Relaxed crystal structures

Hf6RuPb2 (P-62m), relaxed in r2SCAN:
{"group": "P-62m", "cell": {"a": 8.088, "c": 3.444}, "sites": [["Hf", "3f", 0.385, 0, 0], ["Hf", "3g", 0.7528, 0, 0.5], ["Ru", "1a", 0, 0, 0], ["Pb", "2d", "1/3", "2/3", 0.5]]}

LaRhPb (P-62m), relaxed in r2SCAN:
{"group": "P-62m", "cell": {"a": 7.698, "c": 4.21}, "sites": [["La", "3f", 0.4123, 0, 0], ["Pb", "3g", 0.7479, 0, 0.5], ["Rh", "1a", 0, 0, 0], ["Rh", "2d", "1/3", "2/3", 0.5]]}

Ti6RuPb2 (P-62m), relaxed in r2SCAN:
{"group": "P-62m", "cell": {"a": 7.713, "c": 3.232}, "sites": [["Ti", "3f", 0.3749, 0, 0], ["Ti", "3g", 0.7515, 0, 0.5], ["Ru", "1a", 0, 0, 0], ["Pb", "2d", "1/3", "2/3", 0.5]]}

Zr6RuPb2 (P-62m), relaxed in r2SCAN:
{"group": "P-62m", "cell": {"a": 8.148, "c": 3.512}, "sites": [["Zr", "3f", 0.3915, 0, 0], ["Zr", "3g", 0.7547, 0, 0.5], ["Ru", "1a", 0, 0, 0], ["Pb", "2d", "1/3", "2/3", 0.5]]}

Zr6TcPb2 (P-62m), relaxed in r2SCAN:
{"group": "P-62m", "cell": {"a": 8.115, "c": 3.549}, "sites": [["Zr", "3f", 0.3888, 0, 0], ["Zr", "3g", 0.7538, 0, 0.5], ["Tc", "1a", 0, 0, 0], ["Pb", "2d", "1/3", "2/3", 0.5]]}

Zr6RhPb2 (P-62m), relaxed in r2SCAN:
{"group": "P-62m", "cell": {"a": 8.104, "c": 3.554}, "sites": [["Zr", "3f", 0.3954, 0, 0], ["Zr", "3g", 0.7535, 0, 0.5], ["Rh", "1a", 0, 0, 0], ["Pb", "2d", "1/3", "2/3", 0.5]]}

Zr6PdPb2 (P-62m), relaxed in r2SCAN:
{"group": "P-62m", "cell": {"a": 8.067, "c": 3.614}, "sites": [["Zr", "3f", 0.3977, 0, 0], ["Zr", "3g", 0.7493, 0, 0.5], ["Pd", "1a", 0, 0, 0], ["Pb", "2d", "1/3", "2/3", 0.5]]}

Zr6FePb2 (P-62m), relaxed in r2SCAN:
{"group": "P-62m", "cell": {"a": 8.048, "c": 3.553}, "sites": [["Zr", "3f", 0.3863, 0, 0], ["Zr", "3g", 0.7603, 0, 0.5], ["Fe", "1a", 0, 0, 0], ["Pb", "2d", "1/3", "2/3", 0.5]]}

Ti6CoPb2 (P-62m), relaxed in r2SCAN:
{"group": "P-62m", "cell": {"a": 7.604, "c": 3.263}, "sites": [["Ti", "3f", 0.3718, 0, 0], ["Ti", "3g", 0.7665, 0, 0.5], ["Co", "1a", 0, 0, 0], ["Pb", "2d", "1/3", "2/3", 0.5]]}

Zr6BePb2 (P-62m), relaxed in PBE:
{"group": "P-62m", "cell": {"a": 7.802, "c": 3.793}, "sites": [["Zr", "3f", 0.3871, 0, 0], ["Zr", "3g", 0.7683, 0, 0.5], ["Be", "1a", 0, 0, 0], ["Pb", "2d", "1/3", "2/3", 0.5]]}

Ti6BePb2 (P-62m), relaxed in r2SCAN:
{"group": "P-62m", "cell": {"a": 7.264, "c": 3.569}, "sites": [["Ti", "3f", 0.3679, 0, 0], ["Ti", "3g", 0.7767, 0, 0.5], ["Be", "1a", 0, 0, 0], ["Pb", "2d", "1/3", "2/3", 0.5]]}

Zr6MoPb2 (P-62m), relaxed in PBE:
{"group": "P-62m", "cell": {"a": 8.129, "c": 3.597}, "sites": [["Zr", "3f", 0.3855, 0, 0], ["Zr", "3g", 0.7515, 0, 0.5], ["Mo", "1a", 0, 0, 0], ["Pb", "2d", "1/3", "2/3", 0.5]]}

Zr6OsPb2 (P-62m), relaxed in r2SCAN:
{"group": "P-62m", "cell": {"a": 8.092, "c": 3.586}, "sites": [["Zr", "3f", 0.3894, 0, 0], ["Zr", "3g", 0.7542, 0, 0.5], ["Os", "1a", 0, 0, 0], ["Pb", "2d", "1/3", "2/3", 0.5]]}

Zr6IrPb2 (P-62m), relaxed in r2SCAN:
{"group": "P-62m", "cell": {"a": 8.08, "c": 3.595}, "sites": [["Zr", "3f", 0.3935, 0, 0], ["Zr", "3g", 0.7536, 0, 0.5], ["Ir", "1a", 0, 0, 0], ["Pb", "2d", "1/3", "2/3", 0.5]]}

Sc3Zr3CuPb2 (P-62m), relaxed in PBE:
{"group": "P-62m", "cell": {"a": 7.957, "c": 3.699}, "sites": [["Zr", "3f", 0.3907, 0, 0], ["Sc", "3g", 0.7513, 0, 0.5], ["Cu", "1a", 0, 0, 0], ["Pb", "2d", "1/3", "2/3", 0.5]]}

Zr6RePb2 (P-62m), relaxed in r2SCAN:
{"group": "P-62m", "cell": {"a": 8.107, "c": 3.583}, "sites": [["Zr", "3f", 0.3847, 0, 0], ["Zr", "3g", 0.7518, 0, 0.5], ["Re", "1a", 0, 0, 0], ["Pb", "2d", "1/3", "2/3", 0.5]]}

Zr6OsPb2 (Cmcm), relaxed in r2SCAN:
{"group": "Cmcm", "cell": {"a": 15.811, "b": 8.559, "c": 6.016}, "sites": [["Os", "4a", 0, 0, 0], ["Zr", "8e", 0.3477, 0, 0], ["Zr", "4c", 0, 0.2544, 0.25], ["Zr", "8g", 0.126, 0.8833, 0.25], ["Zr", "4c", 0, 0.6228, 0.25], ["Pb", "8g", 0.2957, 0.6973, 0.25]]}

Zr6OsPb2 (Cmcm), relaxed in r2SCAN:
{"group": "Cmcm", "cell": {"a": 15.498, "b": 8.458, "c": 6.024}, "sites": [["Zr", "4a", 0, 0, 0], ["Zr", "8e", 0.3316, 0, 0], ["Zr", "4c", 0, 0.3707, 0.25], ["Zr", "8g", 0.1573, 0.8162, 0.25], ["Os", "4c", 0, 0.698, 0.25], ["Pb", "8g", 0.3343, 0.6668, 0.25]]}
